Relaxed structures from a DFT study of these cases:
- the etch step H(g) → H (on its neighbour Si), with none of the surface's bonds parted (the first reaction of H• near the Si-Si back bond of (*Si)3SiH) on Si(111), with one H on each top Si atom
- the etch step (*Si)3SiH + H(g) → (*Si)2SiH2 + *Si• (H• breaking the Si-Si back bond) on Si(111), with one H on each top Si atom

They can include metastable forms and reference structures, such as a clean host or a free molecule. Learned potentials proposed many of the starting structures, and made any amorphous part.

A slab (H19Si54, net moment 1 μB), relaxed in r2SCAN+rVV10 with the first 27 atoms held:
73
Lattice="11.531 0 0 -5.7655 9.9861 0 0 0 25" pbc="T T F"
H 1.922 1.11 6
H 5.765 1.11 6
H 9.609 1.11 6
H 0 4.438 6
H 3.844 4.438 6
H 7.687 4.438 6
H -1.922 7.767 6
H 1.922 7.767 6
H 5.766 7.767 6
Si 1.922 1.11 7.496
Si 5.765 1.11 7.496
Si 9.609 1.11 7.496
Si 0 4.438 7.496
Si 3.844 4.438 7.496
Si 7.687 4.438 7.496
Si -1.922 7.767 7.496
Si 1.922 7.767 7.496
Si 5.766 7.767 7.496
Si 0 0 8.28
Si 3.844 0 8.28
Si 7.687 0 8.28
Si -1.922 3.329 8.28
Si 1.922 3.329 8.28
Si 5.766 3.329 8.28
Si -3.844 6.657 8.28
Si 0 6.657 8.28
Si 3.844 6.657 8.28
Si 3.837 0.001 10.63
Si 7.685 0.013 10.641
Si 1.919 3.322 10.63
Si 5.764 3.327 10.637
Si 9.609 3.322 10.624
Si 3.854 6.647 10.641
Si 0.013 6.665 10.609
Si 7.682 6.66 10.624
Si 5.758 9.982 10.63
Si -0.004 2.213 11.419
Si 3.842 2.217 11.426
Si 7.688 2.239 11.45
Si 1.917 5.543 11.406
Si 5.784 5.537 11.45
Si -1.916 5.551 11.357
Si -3.85 8.875 11.418
Si -0.006 8.874 11.405
Si 3.836 8.871 11.42
Si 1.877 5.534 13.749
Si -1.889 5.567 13.666
Si -0.033 8.842 13.749
Si -0.014 2.201 13.771
Si 3.844 2.219 13.78
Si 7.68 2.201 13.813
Si 5.751 5.548 13.813
Si -3.865 8.874 13.771
Si 3.82 8.86 13.771
Si 1.918 1.107 14.534
Si 5.751 1.058 14.523
Si -0.048 4.424 14.512
Si 3.795 4.451 14.522
Si -1.957 7.732 14.513
Si 1.89 7.746 14.523
Si 9.604 1.087 14.551
Si 5.747 7.771 14.55
Si 7.239 4.176 15.015
H 8.326 4.799 15.827
H 5.749 1.023 16.017
H 1.913 1.103 16.03
H 9.623 1.078 16.046
H -0.072 4.461 16.007
H 3.764 4.467 16.015
H -1.938 7.692 16.007
H 1.888 7.745 16.018
H 5.749 7.792 16.046
H 6.316 3.644 16.08

A slab (H19Si54), relaxed in r2SCAN+rVV10 with the first 27 atoms held:
73
Lattice="11.531 0 0 -5.7655 9.9861 0 0 0 25" pbc="T T F"
H 1.922 1.11 6
H 5.765 1.11 6
H 9.609 1.11 6
H 0 4.438 6
H 3.844 4.438 6
H 7.687 4.438 6
H -1.922 7.767 6
H 1.922 7.767 6
H 5.766 7.767 6
Si 1.922 1.11 7.496
Si 5.765 1.11 7.496
Si 9.609 1.11 7.496
Si 0 4.438 7.496
Si 3.844 4.438 7.496
Si 7.687 4.438 7.496
Si -1.922 7.767 7.496
Si 1.922 7.767 7.496
Si 5.766 7.767 7.496
Si 0 0 8.28
Si 3.844 0 8.28
Si 7.687 0 8.28
Si -1.922 3.329 8.28
Si 1.922 3.329 8.28
Si 5.766 3.329 8.28
Si -3.844 6.657 8.28
Si 0 6.657 8.28
Si 3.844 6.657 8.28
Si 0.003 0.002 10.629
Si 3.854 0.005 10.624
Si 7.693 0.002 10.628
Si -1.921 3.33 10.632
Si 1.913 3.338 10.632
Si 5.774 3.338 10.633
Si -3.833 6.665 10.627
Si 0.002 6.659 10.629
Si 3.848 6.669 10.628
Si 0.002 2.218 11.417
Si 3.843 2.223 11.383
Si 7.689 2.219 11.417
Si -1.915 5.548 11.42
Si 1.933 5.552 11.403
Si 5.774 5.559 11.394
Si -3.833 8.886 11.405
Si 0.009 8.879 11.405
Si 3.852 8.885 11.415
Si 3.81 1.884 13.687
Si 1.885 5.597 13.747
Si 5.839 5.608 13.733
Si -3.836 8.861 13.748
Si -0.01 2.219 13.767
Si 7.68 2.228 13.768
Si -1.903 5.549 13.774
Si 0.008 8.866 13.75
Si 3.846 8.88 13.764
Si 1.862 1.045 14.546
Si 5.8 1.063 14.539
Si 9.601 1.11 14.527
H 3.854 3.334 14.491
Si 0.017 4.429 14.539
Si 7.704 4.442 14.537
Si -1.912 7.77 14.528
Si 1.917 7.786 14.524
Si 5.778 7.787 14.517
Si 3.883 4.933 14.699
H 1.932 1.062 16.04
H 5.738 1.081 16.033
H 9.609 1.106 16.023
H 0.032 4.438 16.034
H 7.68 4.454 16.032
H -1.911 7.78 16.024
H 1.91 7.768 16.02
H 5.802 7.764 16.012
H 3.883 5.058 16.186

A slab (H19Si54, net moment 1 μB), relaxed in r2SCAN+rVV10 with the first 27 atoms held:
73
Lattice="11.531 0 0 -5.7655 9.9861 0 0 0 25" pbc="T T F"
H 1.922 1.11 6
H 5.765 1.11 6
H 9.609 1.11 6
H 0 4.438 6
H 3.844 4.438 6
H 7.687 4.438 6
H -1.922 7.767 6
H 1.922 7.767 6
H 5.766 7.767 6
Si 1.922 1.11 7.496
Si 5.765 1.11 7.496
Si 9.609 1.11 7.496
Si 0 4.438 7.496
Si 3.844 4.438 7.496
Si 7.687 4.438 7.496
Si -1.922 7.767 7.496
Si 1.922 7.767 7.496
Si 5.766 7.767 7.496
Si 0 0 8.28
Si 3.844 0 8.28
Si 7.687 0 8.28
Si -1.922 3.329 8.28
Si 1.922 3.329 8.28
Si 5.766 3.329 8.28
Si -3.844 6.657 8.28
Si 0 6.657 8.28
Si 3.844 6.657 8.28
Si 0 0 10.632
Si 3.844 0 10.632
Si 7.687 0.001 10.629
Si 1.923 3.319 10.632
Si 5.767 3.328 10.629
Si 9.608 3.328 10.629
Si -3.844 6.657 10.632
Si -0.009 6.662 10.633
Si 3.852 6.662 10.632
Si 1.922 5.548 11.336
Si 0 2.221 11.416
Si 3.846 2.221 11.417
Si 7.688 2.219 11.422
Si -1.92 5.545 11.417
Si 5.765 5.545 11.417
Si -3.843 8.876 11.419
Si 0.003 8.876 11.417
Si 3.842 8.876 11.416
Si 0.011 2.228 13.761
Si 3.835 2.228 13.762
Si 7.688 2.218 13.774
Si -1.908 5.551 13.762
Si 5.754 5.551 13.762
Si -3.843 8.876 13.77
Si 0.004 8.863 13.763
Si 3.841 8.862 13.761
Si 1.923 1.109 14.528
Si 5.758 1.103 14.515
Si 9.62 1.103 14.514
Si 7.689 4.448 14.515
Si -1.921 7.766 14.529
Si 5.767 7.766 14.529
Si -0.1 4.379 14.703
Si 3.948 4.378 14.704
Si 1.923 7.884 14.703
Si 1.923 5.547 15.089
H 1.923 1.117 16.024
H 5.746 1.097 16.01
H 9.632 1.096 16.009
H 7.689 4.461 16.01
H -1.914 7.762 16.025
H 5.76 7.762 16.024
H -0.573 4.104 16.098
H 4.42 4.105 16.1
H 1.925 8.43 16.099
H 1.921 5.548 16.588

A slab (H19Si54, net moment 1 μB), relaxed in r2SCAN+rVV10 with the first 27 atoms held:
73
Lattice="11.531 0 0 -5.7655 9.9861 0 0 0 25" pbc="T T F"
H 1.922 1.11 6
H 5.766 1.11 6
H 9.609 1.11 6
H 0 4.438 6
H 3.844 4.438 6
H 7.687 4.438 6
H -1.922 7.767 6
H 1.922 7.767 6
H 5.766 7.767 6
Si 1.922 1.11 7.496
Si 5.766 1.11 7.496
Si 9.609 1.11 7.496
Si 0 4.438 7.496
Si 3.844 4.438 7.496
Si 7.687 4.438 7.496
Si -1.922 7.767 7.496
Si 1.922 7.767 7.496
Si 5.766 7.767 7.496
Si 0 0 8.28
Si 3.844 0 8.28
Si 7.687 0 8.28
Si -1.922 3.329 8.28
Si 1.922 3.329 8.28
Si 5.766 3.329 8.28
Si -3.844 6.658 8.28
Si 0 6.658 8.28
Si 3.844 6.658 8.28
Si 3.848 0.013 10.641
Si 7.695 0 10.63
Si -1.918 3.322 10.629
Si 1.924 3.322 10.624
Si 5.768 3.327 10.637
Si 7.678 6.647 10.641
Si -0.011 6.664 10.609
Si 3.851 6.66 10.624
Si -5.757 9.982 10.63
Si 0.006 2.213 11.419
Si 7.692 2.217 11.426
Si -1.914 5.543 11.406
Si 1.919 5.55 11.354
Si -3.834 8.871 11.419
Si 0.009 8.873 11.407
Si 3.852 8.875 11.419
Si 3.846 2.239 11.45
Si 5.75 5.536 11.451
Si 1.89 5.566 13.662
Si 0.016 2.202 13.771
Si 3.855 2.204 13.814
Si 7.69 2.218 13.779
Si -1.874 5.534 13.75
Si 5.784 5.546 13.814
Si 0.037 8.842 13.751
Si -3.816 8.861 13.771
Si 3.867 8.872 13.771
Si 1.932 1.088 14.55
Si 5.783 1.058 14.521
Si 9.617 1.105 14.533
Si 0.052 4.424 14.511
Si 7.741 4.449 14.521
Si -1.886 7.747 14.522
Si 1.96 7.73 14.511
Si 5.789 7.769 14.55
Si 4.297 4.177 15.018
H 3.207 4.805 15.822
H 5.787 1.025 16.015
H 1.912 1.079 16.045
H 9.622 1.102 16.029
H 0.079 4.462 16.006
H 7.772 4.463 16.015
H -1.885 7.746 16.017
H 1.941 7.687 16.006
H 5.787 7.791 16.045
H 5.216 3.646 16.085

A slab (H19Si54), relaxed in r2SCAN+rVV10 with the first 27 atoms held:
73
Lattice="11.531 0 0 -5.7655 9.9861 0 0 0 25" pbc="T T F"
H 1.922 1.11 6
H 5.765 1.11 6
H 9.609 1.11 6
H 0 4.438 6
H 3.844 4.438 6
H 7.687 4.438 6
H -1.922 7.767 6
H 1.922 7.767 6
H 5.766 7.767 6
Si 1.922 1.11 7.496
Si 5.765 1.11 7.496
Si 9.609 1.11 7.496
Si 0 4.438 7.496
Si 3.844 4.438 7.496
Si 7.687 4.438 7.496
Si -1.922 7.767 7.496
Si 1.922 7.767 7.496
Si 5.766 7.767 7.496
Si 0 0 8.28
Si 3.844 0 8.28
Si 7.687 0 8.28
Si -1.922 3.329 8.28
Si 1.922 3.329 8.28
Si 5.766 3.329 8.28
Si -3.844 6.657 8.28
Si 0 6.657 8.28
Si 3.844 6.657 8.28
Si 0.003 0.002 10.629
Si 3.854 0.005 10.624
Si 7.693 0.002 10.628
Si -1.921 3.33 10.632
Si 1.913 3.338 10.632
Si 5.774 3.338 10.633
Si -3.833 6.666 10.627
Si 0.002 6.659 10.629
Si 3.848 6.669 10.628
Si 0.002 2.218 11.417
Si 3.843 2.223 11.383
Si 7.689 2.219 11.417
Si -1.915 5.548 11.42
Si 1.933 5.552 11.403
Si 5.774 5.559 11.394
Si -3.833 8.886 11.405
Si 0.009 8.879 11.405
Si 3.852 8.885 11.415
Si 3.81 1.884 13.687
Si 1.885 5.597 13.747
Si 5.839 5.608 13.733
Si -3.836 8.861 13.749
Si -0.01 2.219 13.767
Si 7.68 2.228 13.768
Si -1.903 5.549 13.774
Si 0.008 8.867 13.75
Si 3.846 8.88 13.764
Si 1.862 1.045 14.546
Si 5.8 1.063 14.539
Si 9.601 1.11 14.527
H 3.854 3.335 14.491
Si 0.017 4.429 14.539
Si 7.704 4.442 14.537
Si -1.912 7.77 14.528
Si 1.917 7.786 14.524
Si 5.778 7.786 14.517
Si 3.883 4.933 14.699
H 1.932 1.062 16.04
H 5.738 1.081 16.033
H 9.609 1.106 16.023
H 0.032 4.438 16.034
H 7.68 4.454 16.032
H -1.911 7.78 16.024
H 1.91 7.768 16.02
H 5.802 7.764 16.012
H 3.883 5.057 16.186
